Relaxed crystal structures

GeTe (R3m), relaxed in optB86b-vdW:
{"group": "R3m", "cell": {"a": 4.204, "c": 10.731}, "sites": [["Ge", "3a", 0, 0, 0], ["Te", "3a", 0, 0, 0.5285]]}

GeAs (C2/m), relaxed in optB86b-vdW:
{"group": "C2/m", "cell": {"a": 15.646, "b": 3.828, "c": 9.547, "beta": 100.7}, "sites": [["Ge", "4i", 0.2547, 0, 0.2141], ["Ge", "4i", 0.3731, 0, 0.0751], ["Ge", "4i", 0.9315, 0, 0.4103], ["As", "4i", 0.9692, 0, 0.1661], ["As", "4i", 0.6521, 0, 0.1888], ["As", "4i", 0.3395, 0, 0.4596]]}

As2Te3 (C2/m), relaxed in optB86b-vdW:
{"group": "C2/m", "cell": {"a": 14.34, "b": 4.065, "c": 9.865, "beta": 96.1}, "sites": [["As", "4i", 0.6154, 0, 0.4453], ["As", "4i", 0.201, 0, 0.1405], ["Te", "4i", 0.0298, 0, 0.2849], ["Te", "4i", 0.7807, 0, 0.3399], ["Te", "4i", 0.3763, 0, 0.0384]]}

GeAs (R3m), relaxed in optB86b-vdW:
{"group": "R3m", "cell": {"a": 3.801, "c": 23.163}, "sites": [["Ge", "3a", 0, 0, 0.0536], ["Ge", "3a", 0, 0, 0.9466], ["As", "3a", 0, 0, 0.4362], ["As", "3a", 0, 0, 0.2308]]}

GeTe (P63mc), relaxed in optB86b-vdW:
{"group": "P6_3mc", "cell": {"a": 4.152, "c": 14.975}, "sites": [["Ge", "2b", "1/3", "2/3", 0], ["Ge", "2b", "1/3", "2/3", 0.7442], ["Te", "2a", 0, 0, 0.102], ["Te", "2b", "1/3", "2/3", 0.3457]]}

GeTe (Pmn21), relaxed in optB86b-vdW:
{"group": "Pmn2_1", "cell": {"a": 4.223, "b": 4.277, "c": 18.102}, "sites": [["Ge", "2a", 0, 0.2573, 0.0098], ["Te", "2a", 0, 0.2469, 0.1655], ["Ge", "2a", 0, 0.3202, 0.342], ["Te", "2a", 0, 0.2845, 0.4983], ["Ge", "2a", 0, 0.2112, 0.6755], ["Te", "2a", 0, 0.2175, 0.8314]]}

GeAs2 (Pmc21), relaxed in optB86b-vdW:
{"group": "Pmc2_1", "cell": {"a": 3.737, "b": 7.484, "c": 10.735}, "sites": [["Ge", "2a", 0, 0.1829, 0.042], ["Ge", "2b", 0.5, 0.9355, 0.8314], ["As", "2a", 0, 0.8673, -0.0255], ["As", "2a", 0, 0.386, 0.8603], ["As", "2b", 0.5, 0.2455, 0.739], ["As", "2b", 0.5, 0.2962, 0.1678]]}

GeAs2Te4 (R-3m), relaxed in optB86b-vdW:
{"group": "R-3m", "cell": {"a": 4.092, "c": 40.373}, "sites": [["Ge", "3a", 0, 0, 0], ["Te", "6c", 0, 0, 0.3772], ["As", "6c", 0, 0, 0.7566], ["Te", "6c", 0, 0, 0.1293]]}

GeAs (P2/m), relaxed in optB86b-vdW:
{"group": "P2/m", "cell": {"a": 7.834, "b": 3.781, "c": 7.155, "beta": 107.47}, "sites": [["Ge", "2m", 0.0559, 0, 0.1786], ["Ge", "2n", 0.6643, 0.5, 0.0392], ["As", "2m", 0.7779, 0, 0.2696], ["As", "2n", 0.2665, 0.5, 0.2831]]}

Ge3As4 (I-42m), relaxed in optB86b-vdW:
{"group": "I-42m", "cell": {"a": 5.452, "c": 10.978}, "sites": [["Ge", "2a", 0, 0, 0], ["Ge", "4d", 0, 0.5, 0.25], ["As", "8i", 0.2842, 0.2842, 0.1085]]}

Ge2As2Te5 (P-3m1), relaxed in optB86b-vdW:
{"group": "P-3m1", "cell": {"a": 4.14, "c": 16.664}, "sites": [["Te", "1a", 0, 0, 0], ["Ge", "2d", "1/3", "2/3", 0.1064], ["Te", "2d", "1/3", "2/3", 0.7898], ["As", "2c", 0, 0, 0.3211], ["Te", "2d", "1/3", "2/3", 0.4143]]}

GeTe (R3m), relaxed in vdW-DF3-opt2:
{"group": "R3m", "cell": {"a": 4.205, "c": 10.734}, "sites": [["Ge", "3a", 0, 0, 0], ["Te", "3a", 0, 0, 0.5285]]}
